Relaxed crystal structures

Cs3FeBr5 (I4/mcm), relaxed in PBE:
{"group": "I4/mcm", "cell": {"a": 9.871, "c": 15.548}, "sites": [["Cs", "4a", 0, 0, 0.25], ["Cs", "8h", 0.165, 0.665, 0], ["Fe", "4b", 0, 0.5, 0.25], ["Br", "4c", 0, 0, 0], ["Br", "16l", 0.1388, 0.6388, 0.3452]]}

Tl3FeCl5 (I4/mcm), relaxed in PBE:
{"group": "I4/mcm", "cell": {"a": 8.577, "c": 14.849}, "sites": [["Tl", "4a", 0, 0, 0.25], ["Tl", "8h", 0.1663, 0.6663, 0], ["Fe", "4b", 0, 0.5, 0.25], ["Cl", "4c", 0, 0, 0], ["Cl", "16l", 0.1482, 0.6482, 0.3457]]}

Cs3NiCl5 (I4/mcm), relaxed in PBE:
{"group": "I4/mcm", "cell": {"a": 9.357, "c": 15.06}, "sites": [["Cs", "4a", 0, 0, 0.25], ["Cs", "8h", 0.1699, 0.6699, 0], ["Ni", "4b", 0, 0.5, 0.25], ["Cl", "4c", 0, 0, 0], ["Cl", "16l", 0.1293, 0.6293, 0.3468]]}

Ba3MnTe4Br (I4/mcm), relaxed in PBE:
{"group": "I4/mcm", "cell": {"a": 9.013, "c": 16.12}, "sites": [["Ba", "4a", 0, 0, 0.25], ["Ba", "8h", 0.154, 0.654, 0], ["Mn", "4b", 0, 0.5, 0.25], ["Br", "4c", 0, 0, 0], ["Te", "16l", 0.156, 0.656, 0.3539]]}

RbBa2CrTe4Br (I4/mcm), relaxed in PBE:
{"group": "I4/mcm", "cell": {"a": 9.584, "c": 14.981}, "sites": [["Rb", "4a", 0, 0, 0.25], ["Ba", "8h", 0.1571, 0.6571, 0], ["Cr", "4b", 0, 0.5, 0.25], ["Br", "4c", 0, 0, 0], ["Te", "16l", 0.1449, 0.6449, 0.3548]]}

Ba3VTe4Br (I4/mcm), relaxed in PBE:
{"group": "I4/mcm", "cell": {"a": 9.095, "c": 15.963}, "sites": [["Ba", "4a", 0, 0, 0.25], ["Ba", "8h", 0.154, 0.654, 0], ["V", "4b", 0, 0.5, 0.25], ["Br", "4c", 0, 0, 0], ["Te", "16l", 0.1563, 0.6563, 0.3539]]}

Ba3CrTe4Br (I4/mcm), relaxed in PBE:
{"group": "I4/mcm", "cell": {"a": 8.962, "c": 16.323}, "sites": [["Ba", "4a", 0, 0, 0.25], ["Ba", "8h", 0.1557, 0.6557, 0], ["Cr", "4b", 0, 0.5, 0.25], ["Br", "4c", 0, 0, 0], ["Te", "16l", 0.1527, 0.6527, 0.3552]]}

Tl3CrCl5 (I4/mcm), relaxed in PBE:
{"group": "I4/mcm", "cell": {"a": 9.136, "c": 13.268}, "sites": [["Tl", "4a", 0, 0, 0.25], ["Tl", "8h", 0.1685, 0.6685, 0], ["Cr", "4b", 0, 0.5, 0.25], ["Cl", "4c", 0, 0, 0], ["Cl", "16l", 0.1543, 0.6543, 0.3395]]}

KBa2MnTe4Br (I4/mcm), relaxed in PBE:
{"group": "I4/mcm", "cell": {"a": 9.202, "c": 16.037}, "sites": [["K", "4a", 0, 0, 0.25], ["Ba", "8h", 0.1603, 0.6603, 0], ["Mn", "4b", 0, 0.5, 0.25], ["Br", "4c", 0, 0, 0], ["Te", "16l", 0.1428, 0.6428, 0.3566]]}

BaLa2CrTe5 (I4/mcm), relaxed in PBE:
{"group": "I4/mcm", "cell": {"a": 8.818, "c": 15.526}, "sites": [["Ba", "4a", 0, 0, 0.25], ["La", "8h", 0.1541, 0.6541, 0], ["Cr", "4b", 0, 0.5, 0.25], ["Te", "4c", 0, 0, 0], ["Te", "16l", 0.1541, 0.6541, 0.3648]]}

Tl3NiCl5 (I4/mcm), relaxed in PBE:
{"group": "I4/mcm", "cell": {"a": 8.499, "c": 14.938}, "sites": [["Tl", "4a", 0, 0, 0.25], ["Tl", "8h", 0.166, 0.666, 0], ["Ni", "4b", 0, 0.5, 0.25], ["Cl", "4c", 0, 0, 0], ["Cl", "16l", 0.1411, 0.6411, 0.3481]]}

Cs3NiBr5 (I4/mcm), relaxed in PBE:
{"group": "I4/mcm", "cell": {"a": 9.776, "c": 15.749}, "sites": [["Cs", "4a", 0, 0, 0.25], ["Cs", "8h", 0.1666, 0.6666, 0], ["Ni", "4b", 0, 0.5, 0.25], ["Br", "4c", 0, 0, 0], ["Br", "16l", 0.1321, 0.6321, 0.3476]]}
